Relaxed surfaces of Zr2GeN (P63/mmc)

Miller indices refer to the conventional cell with roughly a = 3.3 Å, c = 13.2 Å. A slab's termination, or an adsorbate's site, needn't be the most stable one. Unless it was free, the lattice is the bulk crystal's, which may come from another functional.

A (10-10) slab (8 Ge, 8 N and 16 Zr atoms), relaxed in r2SCAN:
32
Lattice="3.2896 0 0 0 13.5362 0 0 0 27.345" pbc="T T F"
Ge 1.645 10.152 7.633
Zr 0 8.079 8.596
Zr 0 12.225 8.596
N 1.645 0.013 9.348
N 1.645 6.755 9.348
Zr 0 1.198 10.315
Zr 0 5.57 10.315
Ge 0 10.152 10.347
Ge 1.645 3.384 11.029
Zr 1.645 8.017 11.331
Zr 1.645 12.287 11.331
N 0 0.042 12.242
N 0 6.726 12.242
Zr 1.645 1.296 13.204
Zr 1.645 5.472 13.204
Ge 1.645 10.152 13.168
Zr 0 8.064 14.141
Zr 0 12.24 14.141
Ge 0 3.384 14.177
N 1.645 6.81 15.103
N 1.645 13.494 15.103
Zr 0 1.249 16.014
Zr 0 5.519 16.014
Ge 0 10.152 16.316
Ge 1.645 3.384 16.998
Zr 1.645 7.966 17.03
Zr 1.645 12.338 17.03
N 0 6.781 17.997
N 0 13.523 17.997
Zr 1.645 1.311 18.749
Zr 1.645 5.457 18.749
Ge 0 3.384 19.712

A (10-13) slab (20 Ge, 20 N and 40 Zr atoms), relaxed in r2SCAN:
80
Lattice="3.2896 0 0 0 32.017 0 0 0 27.0444" pbc="T T F"
N 0 0.044 7.83
Ge 1.645 3.706 8.265
Ge 1.645 11.372 8.371
Zr 1.645 14.083 8.374
Ge 0 19.561 8.352
Ge 0 27.346 8.516
Zr 0 30.107 8.539
Zr 1.645 0.931 8.675
N 1.645 7.507 8.783
Zr 0 9.02 8.846
N 0 23.453 8.8
Zr 0 5.947 8.891
Zr 1.645 21.894 8.911
Zr 1.645 24.969 8.914
Zr 0 16.78 8.975
N 0 14.48 9.757
N 1.645 30.464 9.909
Zr 0 12.326 10.662
Zr 1.645 28.289 10.844
Ge 0 1.854 10.912
Ge 1.645 17.833 10.958
N 0 5.755 11.116
Zr 1.645 7.338 11.128
N 1.645 21.732 11.121
Zr 0 23.315 11.141
Zr 1.645 4.156 11.201
Zr 1.645 15.01 11.237
Zr 0 20.13 11.216
Ge 0 9.634 11.415
Zr 0 31.011 11.364
Ge 1.645 25.596 11.52
N 1.645 12.909 12.166
N 0 28.921 12.302
Ge 1.645 0.332 13.231
Ge 0 16.362 13.165
Zr 1.645 10.92 13.256
Zr 0 5.766 13.409
Zr 1.645 21.762 13.39
Zr 0 26.909 13.389
N 1.645 4.202 13.522
N 0 20.21 13.522
Zr 0 2.638 13.635
Zr 0 13.512 13.655
Zr 1.645 18.659 13.654
Ge 1.645 8.072 13.814
Zr 1.645 29.501 13.788
Ge 0 24.059 13.879
N 0 11.499 14.742
N 1.645 27.512 14.878
Ge 1.645 14.825 15.525
Ge 0 30.787 15.629
Zr 0 9.409 15.68
Zr 1.645 4.248 15.844
Zr 0 20.291 15.828
Zr 1.645 25.411 15.807
Zr 1.645 1.066 15.917
N 0 2.648 15.928
Zr 0 17.106 15.904
N 1.645 18.689 15.923
Ge 0 6.55 16.132
Ge 1.645 22.588 16.087
Zr 1.645 12.132 16.201
Zr 0 28.095 16.382
N 1.645 9.957 17.136
N 0 25.941 17.288
Zr 1.645 15.451 18.13
Zr 1.645 18.527 18.134
Zr 0 23.641 18.07
Zr 0 2.457 18.154
N 0 16.968 18.245
Zr 0 31.401 18.199
N 1.645 0.896 18.261
Zr 1.645 7.473 18.369
Zr 0 10.314 18.505
Ge 0 13.075 18.528
Ge 0 20.859 18.693
Zr 1.645 26.338 18.671
Ge 1.645 29.049 18.673
Ge 1.645 4.698 18.779
N 0 8.359 19.214

A (11-28) slab (18 Ge, 18 N and 36 Zr atoms), relaxed in r2SCAN:
72
Lattice="5.6977 0 0 0 18.8777 0 0 0 25.0412" pbc="T T F"
Ge 1.758 7.548 7.567
Ge 3.94 16.986 7.567
Zr 0.728 4.858 7.911
Zr 4.97 14.297 7.911
N 5.516 2.87 7.99
N 0.182 12.309 7.99
Zr 4.702 0.742 8.159
Zr 0.996 10.181 8.159
Ge 3.824 6.23 8.591
Ge 1.874 15.669 8.591
N 2.938 1.456 9.003
Zr 3.743 3.53 8.973
N 2.759 10.895 9.003
Zr 1.955 12.969 8.973
Zr 3.676 8.874 9.289
Zr 2.022 18.313 9.289
Zr 1.047 2.319 9.767
Zr 4.651 11.758 9.767
N 0.019 0.271 10.05
N 5.679 9.71 10.05
Ge 1.761 5.013 10.306
Ge 3.937 14.451 10.306
Zr 0.908 7.634 10.366
Zr 4.79 17.073 10.366
Zr 3.905 1.163 11.094
Zr 1.792 10.602 11.094
N 2.769 8.536 11.311
N 2.929 17.975 11.311
Ge 4.916 3.843 11.398
Ge 0.781 13.282 11.398
Zr 3.798 6.47 11.621
Zr 1.9 15.909 11.621
Zr 4.727 9.403 12.105
Zr 0.97 18.841 12.105
Ge 1.911 2.694 12.521
N 0 7.413 12.521
Ge 3.787 12.133 12.521
N 0 16.852 12.521
Zr 0.97 5.424 12.936
Zr 4.727 14.863 12.936
Zr 1.9 8.356 13.42
Zr 3.798 17.795 13.42
Ge 4.916 1.545 13.643
Ge 0.781 10.983 13.643
N 2.929 6.291 13.73
N 2.769 15.729 13.73
Zr 3.905 4.224 13.947
Zr 1.792 13.663 13.947
Ge 1.761 0.375 14.736
Zr 4.79 7.193 14.675
Ge 3.937 9.814 14.736
Zr 0.908 16.631 14.675
N 0.019 5.116 14.992
N 5.679 14.555 14.992
Zr 1.047 3.068 15.275
Zr 4.651 12.507 15.275
Zr 2.022 5.952 15.752
Zr 3.676 15.391 15.752
N 2.938 3.931 16.038
N 2.759 13.37 16.038
Zr 3.743 1.857 16.068
Zr 1.955 11.296 16.068
Ge 1.874 8.596 16.45
Ge 3.824 18.035 16.45
Zr 4.702 4.645 16.882
Zr 0.996 14.084 16.882
Zr 0.728 0.529 17.13
N 5.516 2.518 17.051
Zr 4.97 9.968 17.13
N 0.182 11.956 17.051
Ge 3.94 7.279 17.474
Ge 1.758 16.718 17.474

A (11-26) slab (16 Ge, 16 N and 32 Zr atoms), relaxed in r2SCAN:
64
Lattice="5.6977 0 0 0 16.7517 0 0 0 25.6325" pbc="T T F"
Zr 2.084 15.79 7.761
Zr 0.718 7.491 7.926
Ge 0.321 1.162 7.995
N 5.498 5.676 8.307
N 3.068 14.031 8.251
Ge 4.573 9.418 8.475
Ge 3.689 0.988 8.637
Zr 4.757 3.657 8.804
Zr 3.863 12.072 8.781
Zr 4.847 15.051 9.065
Zr 3.729 6.591 9.154
N 2.925 4.55 9.534
N 5.617 12.92 9.515
Zr 1.981 2.576 10.022
Zr 0.847 10.892 10.065
Zr 1.822 13.879 10.134
Zr 1.027 5.511 10.211
Ge 1.812 8.302 10.176
Ge 1.174 16.6 10.237
N 2.826 11.877 10.717
N 5.691 3.53 10.773
Zr 4.781 1.498 11.319
Zr 3.765 9.885 11.354
Ge 4.887 7.24 11.542
Ge 3.767 15.621 11.493
Zr 3.862 4.548 11.634
Zr 4.681 12.923 11.596
N 2.879 2.558 12.13
N 5.663 10.935 12.119
Zr 1.906 0.611 12.8
Zr 0.943 3.544 12.832
Ge 1.9 6.265 12.828
Zr 0.95 8.98 12.828
Zr 1.899 11.927 12.804
Ge 0.949 14.642 12.805
N 5.668 1.597 13.503
N 2.883 9.971 13.513
Zr 3.866 7.984 14.036
Zr 4.684 16.359 13.998
Ge 4.779 5.286 14.14
Ge 3.659 13.667 14.09
Zr 3.765 2.657 14.314
Zr 4.781 11.022 14.278
N 2.855 0.625 14.859
N 0.023 9.03 14.916
Ge 1.675 4.307 15.396
Zr 1.822 15.396 15.422
Zr 1.027 7.028 15.498
Ge 1.037 12.605 15.456
Zr 0.868 1.579 15.611
Zr 2.002 10.015 15.567
N 2.93 7.987 16.117
N 5.622 16.357 16.098
Zr 4.818 14.316 16.478
Zr 3.7 5.856 16.568
Zr 3.79 0.498 16.828
Zr 4.683 8.835 16.852
Ge 4.858 3.167 16.996
Ge 3.974 11.489 17.157
N 3.049 15.231 17.325
N 5.478 6.876 17.382
Ge 2.528 2.993 17.637
Zr 2.131 13.416 17.706
Zr 0.764 5.117 17.872

A (10-11) slab (16 Ge, 16 N and 32 Zr atoms), relaxed in r2SCAN:
64
Lattice="6.5791 0 0 1.6448 13.8327 0 0 0 26.1511" pbc="T T F"
N 6.569 0.112 7.804
Ge 3.52 10.246 7.892
Ge 6.342 10.247 7.886
Zr 4.934 7.895 8.314
Zr 1.642 8.115 8.447
Zr 1.593 1.044 8.679
Zr 4.989 1.062 8.707
N 3.274 6.578 8.842
N 6.594 6.576 8.835
Zr 1.643 12.209 8.954
Zr 4.933 12.326 9.127
Zr 4.935 5.205 9.584
Zr 1.645 5.264 9.555
Ge 3.262 2.989 9.828
Ge 6.611 2.97 9.899
Ge 4.938 9.816 10.343
N 3.249 13.322 10.255
N 6.617 13.32 10.258
Ge 1.641 9.769 10.572
Zr 3.304 7.466 11.026
Zr 6.566 7.456 11.023
Zr 3.288 0.513 11.451
Zr 6.581 0.509 11.509
N 1.644 5.997 11.663
N 4.935 5.983 11.669
Zr 3.289 11.674 11.864
Zr 6.579 11.68 11.863
Zr 3.289 4.576 12.375
Zr 6.579 4.563 12.382
Ge 1.672 2.308 12.913
Ge 4.907 2.308 12.919
N 1.645 12.634 13.067
N 4.934 12.684 13.084
Ge 3.262 9.178 13.238
Ge 6.607 9.178 13.232
Zr 1.645 6.91 13.776
Zr 4.934 6.923 13.769
Zr 3.29 13.645 14.287
Zr 6.579 13.638 14.288
N 3.29 5.488 14.489
N 6.579 5.503 14.482
Zr 4.932 10.976 14.642
Zr 1.647 10.973 14.7
Zr 1.63 4.02 15.125
Zr 4.948 4.03 15.129
Ge 3.294 1.717 15.579
Ge 6.576 1.669 15.808
N 3.33 11.996 15.896
N 6.541 11.998 15.893
Ge 1.673 8.497 16.323
Ge 4.902 8.516 16.252
Zr 3.289 6.221 16.596
Zr 6.578 6.28 16.567
Zr 1.646 12.993 17.024
Zr 4.936 13.109 17.197
N 1.661 4.908 17.309
N 4.92 4.91 17.316
Zr 6.525 10.424 17.444
Zr 3.341 10.442 17.473
Zr 3.292 3.371 17.704
Zr 6.579 3.59 17.837
Ge 1.414 1.24 18.26
Ge 5.171 1.239 18.265
N 4.945 11.374 18.348

A (20-21) slab (16 Ge, 16 N and 32 Zr atoms), relaxed in r2SCAN with the first 28 atoms held:
64
Lattice="3.2896 0 0 1.6448 27.2219 0 0 0 28.2351" pbc="T T F"
Zr 1.645 25.177 11.75
Ge 1.645 9.401 11.999
N 3.29 19.597 12.117
Ge 3.29 2.57 12.236
Zr 1.645 14.017 12.485
Zr 3.29 7.186 12.721
N 3.29 26.327 12.826
Zr 1.645 18.247 12.93
Zr 3.29 11.417 13.166
Ge 1.645 22.863 13.416
N 1.645 5.837 13.534
Ge 3.29 16.032 13.652
Zr 3.29 0.257 13.902
Zr 3.29 20.648 14.138
N 1.645 12.567 14.242
Zr 3.29 4.487 14.347
Zr 3.29 24.878 14.583
Ge 3.29 9.103 14.833
N 1.645 19.298 14.951
Ge 1.645 2.272 15.069
Zr 3.29 13.718 15.318
Zr 1.645 6.888 15.554
N 1.645 26.029 15.659
Zr 3.29 17.949 15.764
Zr 1.645 11.118 16
Ge 3.29 22.564 16.249
N 3.29 5.538 16.367
Ge 1.645 15.734 16.485
Zr 3.29 11.992 7.686
Ge 1.645 23.478 7.894
N 1.645 13.129 8.565
Zr 3.29 21.297 8.615
Ge 3.29 9.577 8.748
Zr 3.29 25.457 9.052
N 1.645 19.907 9.233
Zr 3.29 14.229 9.658
Zr 1.645 7.548 10.05
N 1.645 26.693 9.958
Zr 3.29 18.632 10.082
Zr 1.645 11.586 10.353
Ge 3.29 23.182 10.54
N 3.29 6.139 10.637
Ge 1.645 16.362 10.566
Zr 1.645 0.525 11.072
Zr 1.645 20.966 11.339
N 3.29 12.851 11.4
Zr 1.645 4.843 11.509
Zr 3.29 27.195 16.698
Zr 1.645 20.315 16.967
Zr 1.645 4.169 17.135
N 3.29 12.247 17.074
Zr 1.645 24.615 17.407
Ge 1.645 8.812 17.773
N 3.29 19.05 17.834
Ge 3.29 1.96 17.929
Zr 1.645 13.439 18
Zr 3.29 6.505 18.375
Zr 1.645 17.64 18.446
N 3.29 25.681 18.508
Ge 3.29 15.442 19.137
N 1.645 5.229 19.242
Zr 1.645 26.918 19.415
Zr 3.29 3.843 19.863
Ge 1.645 1.666 20.588

A (10-13) slab (10 Ge, 10 N and 20 Zr atoms), relaxed in r2SCAN with the first 15 atoms held:
40
Lattice="3.2896 0 0 1.6448 16.0085 0 0 0 26.1097" pbc="T T F"
Ge 3.29 1.847 10.913
Zr 1.645 7.293 10.982
N 3.29 5.723 11.113
Zr 1.645 4.153 11.245
Ge 3.29 9.598 11.314
Zr 1.645 15.044 11.383
N 1.645 12.967 12.318
Ge 1.645 0.327 13.321
Zr 1.645 10.89 13.252
Zr 3.29 5.772 13.39
N 1.645 4.202 13.522
Zr 3.29 2.632 13.654
Ge 1.645 8.077 13.723
Zr 3.29 13.523 13.792
N 3.29 11.446 14.727
N 0 0.003 7.806
Ge 1.645 3.61 8.307
Ge 1.645 11.334 8.477
Zr 1.645 14.079 8.547
Zr 1.645 0.848 8.69
N 1.645 7.418 8.663
Zr 3.29 8.927 8.747
Zr 3.29 5.866 8.844
N 3.29 14.513 9.909
Zr 3.29 12.329 10.821
Zr 3.29 9.364 15.687
Ge 1.645 14.78 15.678
Zr 1.645 4.275 15.824
N 3.29 2.68 15.935
Zr 1.645 1.1 15.977
Ge 3.29 6.563 16.094
Zr 1.645 12.037 16.254
N 1.645 9.912 17.169
Zr 1.645 7.664 18.042
Zr 3.29 2.558 18.168
Zr 1.645 15.499 18.235
N 1.645 1 18.329
Ge 3.29 13.087 18.488
Zr 3.29 10.348 18.558
Ge 1.645 4.893 18.692

A (10-12) slab (8 Ge, 8 N and 16 Zr atoms), relaxed in r2SCAN:
32
Lattice="3.2896 0 0 0 14.6865 0 0 0 25.4026" pbc="T T F"
Zr 1.645 0.64 7.696
Zr 1.645 7.715 8.488
Ge 0 10.029 8.465
N 0 6.218 8.655
Ge 0 2.477 8.941
N 1.645 13.807 9.008
Zr 1.645 4.76 9.124
Zr 1.645 11.856 9.938
Zr 0 14.527 10.278
Ge 1.645 9.062 10.845
Zr 0 6.631 10.978
N 1.645 5.091 11.354
N 0 12.538 11.365
Zr 0 3.57 11.782
Ge 1.645 1.29 11.974
Zr 0 10.608 12.597
Zr 1.645 13.239 12.806
Ge 0 7.871 13.429
Zr 1.645 5.59 13.62
N 0 4.07 14.049
N 1.645 11.308 14.037
Zr 1.645 2.529 14.424
Ge 0 0.098 14.557
Zr 1.645 9.32 15.125
Zr 0 11.99 15.464
Zr 0 4.401 16.278
N 0 10.04 16.394
Ge 1.645 6.683 16.461
N 1.645 2.943 16.747
Zr 0 1.446 16.914
Ge 1.645 13.818 16.938
Zr 0 8.52 17.707

A (10-11) slab (8 Ge, 8 N and 16 Zr atoms), relaxed in r2SCAN with the first 13 atoms held:
32
Lattice="3.2896 0 0 1.6448 13.8327 0 0 0 27.107" pbc="T T F"
N 3.29 12.073 11.476
Ge 1.645 8.566 11.708
Zr 3.29 6.289 12.2
Zr 1.645 13.107 12.664
N 1.645 4.863 12.87
Zr 3.29 10.451 13.076
Zr 3.29 3.437 13.54
Ge 1.645 1.16 14.031
N 1.645 11.486 14.264
Ge 3.29 7.979 14.496
Zr 1.645 5.702 14.987
Zr 3.29 12.521 15.452
N 3.29 4.276 15.658
Zr 3.29 11.618 7.679
Ge 3.29 9.105 8.461
N 1.645 12.647 8.674
Zr 1.645 6.974 9.563
Zr 3.29 13.625 9.879
N 3.29 5.525 10.001
Zr 1.645 10.919 10.289
Zr 1.645 4.14 10.72
Ge 3.29 1.825 10.982
Zr 1.645 9.848 15.997
Zr 1.645 2.828 16.286
Ge 3.29 0.551 16.859
N 3.29 10.884 17.113
Ge 1.645 7.37 17.427
Zr 3.29 5.025 17.759
Zr 1.645 11.988 18.147
N 1.645 3.668 18.492
Zr 3.29 2.234 18.977
Ge 1.645 0.002 19.505

A (0001) slab (4 Ge, 4 N and 8 Zr atoms), relaxed in r2SCAN with the first 6 atoms held:
16
Lattice="3.2896 0 0 0 5.6977 0 0 0 26.4094" pbc="T T F"
Ge 0 1.899 12.141
Ge 1.645 4.748 12.141
Zr 1.645 0.95 14.268
Zr 0 3.798 14.268
N 0 0 15.525
N 1.645 2.849 15.525
Zr 0 1.905 7.538
Zr 1.645 4.752 7.535
N 0 0.002 8.761
N 1.645 2.852 8.765
Zr 1.645 0.95 10.016
Zr 0 3.801 10.016
Zr 0 1.893 16.762
Zr 1.645 4.685 16.819
Ge 0 4.021 19.046
Ge 1.645 2.092 19.11

A (10-17) slab (28 Ge, 28 N and 56 Zr atoms), relaxed in r2SCAN:
112
Lattice="6.5791 0 0 1.6448 24.102 0 0 0 26.2526" pbc="T T F"
Ge 4.96 3.097 7.808
Zr 3.27 19.58 7.792
N 3.293 21.762 7.783
Zr 3.192 23.867 7.938
Zr 4.973 7.152 8.007
Ge 2.582 2.333 8.102
Zr 1.674 7.193 8.051
N 3.348 8.699 8.35
N 6.592 8.688 8.369
Ge 1.636 14.235 8.478
Ge 4.873 14.2 8.49
Zr 1.679 10.022 9.014
Zr 4.966 10.022 9.005
N 1.668 19.341 9.099
N 4.873 19.35 9.107
Zr 1.702 17.055 9.182
Zr 4.856 17.058 9.173
Zr 6.587 4.635 9.287
Zr 4.852 21.608 9.336
Zr 3.325 4.707 9.387
Zr 1.686 21.583 9.364
Ge 3.527 0.281 9.726
Ge 3.299 12.311 9.694
Ge 6.622 12.338 9.659
Ge 6.292 0.313 9.768
N 1.654 6.175 9.918
N 4.99 6.155 9.922
Zr 3.321 7.663 10.527
Zr 6.607 7.652 10.528
Zr 6.561 19.276 10.529
N 3.28 17.034 10.746
N 6.567 17.044 10.688
Zr 6.57 14.828 10.847
Zr 3.275 19.274 10.797
Zr 1.644 2.206 10.916
Zr 3.282 14.804 10.882
Zr 4.924 2.311 10.962
N 6.619 3.747 11.413
N 3.265 3.761 11.451
Ge 6.555 22.046 11.498
Ge 3.283 21.97 11.568
Ge 1.663 9.679 11.665
Ge 4.955 9.678 11.663
Zr 1.65 5.246 11.926
Zr 4.961 5.232 11.94
Zr 1.647 12.39 12.247
Zr 4.939 12.387 12.259
Zr 1.621 17.011 12.321
Zr 4.934 17.014 12.322
N 1.627 14.692 12.405
N 4.937 14.699 12.407
Zr 1.644 24.028 12.641
Zr 4.922 24.051 12.647
Ge 1.517 19.819 12.938
Ge 5.028 19.85 12.922
N 1.645 1.444 13.126
N 4.934 1.444 13.126
Ge 6.486 7.14 13.331
Ge 3.418 7.171 13.315
Zr 6.591 2.939 13.606
Zr 3.291 2.962 13.611
N 3.307 12.298 13.848
N 6.577 12.291 13.846
Zr 3.314 9.979 13.932
Zr 6.579 9.976 13.931
Zr 3.287 14.6 14.005
Zr 6.574 14.603 13.994
Zr 3.285 21.744 14.326
Zr 6.552 21.758 14.313
Ge 3.272 17.311 14.588
Ge 6.558 17.312 14.589
Ge 1.652 5.02 14.685
Ge 4.959 4.944 14.755
N 1.669 23.229 14.801
N 4.895 23.243 14.839
Zr 4.945 0.577 15.291
Zr 1.645 0.682 15.337
Zr 1.653 12.186 15.37
Zr 4.943 12.162 15.405
Zr 1.659 7.716 15.456
N 1.655 9.956 15.507
N 4.946 9.946 15.564
Zr 4.953 7.714 15.724
Zr 1.613 19.327 15.726
Zr 4.907 19.338 15.724
N 3.28 20.815 16.335
N 6.523 20.835 16.331
Ge 3.576 2.575 16.484
Ge 6.342 2.607 16.526
Ge 1.636 14.679 16.559
Ge 4.892 14.652 16.594
Zr 3.248 5.407 16.889
Zr 6.662 5.382 16.917
Zr 1.61 22.283 16.866
Zr 4.927 22.355 16.966
N 6.64 7.64 17.145
Zr 3.232 9.935 17.071
Zr 6.657 9.932 17.08
N 3.266 7.649 17.154
Zr 3.255 16.968 17.239
Zr 6.547 16.968 17.247
Ge 3.298 12.755 17.775
Ge 6.641 12.79 17.763
N 1.586 18.291 17.902
N 4.921 18.302 17.884
Ge 0.708 0.555 18.151
Zr 3.26 19.797 18.201
Zr 6.54 19.838 18.245
Zr 1.743 3.123 18.314
Ge 6.554 23.893 18.444
N 1.641 5.228 18.47
Zr 1.665 7.41 18.461

A (10-14) slab (10 Ge, 10 N and 20 Zr atoms), relaxed in r2SCAN:
40
Lattice="3.2896 0 0 0 17.6942 0 0 0 25.1705" pbc="T T F"
Ge 0 1.442 7.365
Zr 0 16.207 7.739
Zr 1.645 3.743 8.199
N 0 5.313 8.247
N 0 14.176 8.36
Zr 1.645 6.805 8.555
Ge 0 9.237 8.587
Zr 0 12.001 8.875
Ge 1.645 17.198 9.744
Zr 1.645 14.405 9.752
Zr 0 1.73 10.294
N 1.645 12.166 10.334
N 1.645 3.327 10.369
Zr 0 4.907 10.558
Zr 1.645 9.971 10.99
Ge 1.645 7.17 11.207
Ge 0 15.425 11.844
Zr 0 12.521 11.896
Zr 1.645 17.643 12.547
N 0 1.508 12.585
Zr 1.645 3.067 12.623
N 0 10.355 12.585
Ge 0 5.286 13.327
Zr 0 8.189 13.275
Ge 1.645 13.54 13.964
Zr 1.645 10.739 14.18
Zr 0 15.804 14.612
N 1.645 8.544 14.837
N 1.645 17.384 14.801
Zr 0 1.286 14.877
Ge 1.645 3.513 15.427
Zr 1.645 6.305 15.418
Zr 0 8.71 16.295
Ge 0 11.473 16.583
Zr 1.645 13.906 16.615
N 0 6.535 16.811
N 0 15.398 16.924
Zr 1.645 16.968 16.971
Zr 0 4.504 17.431
Ge 0 1.574 17.806
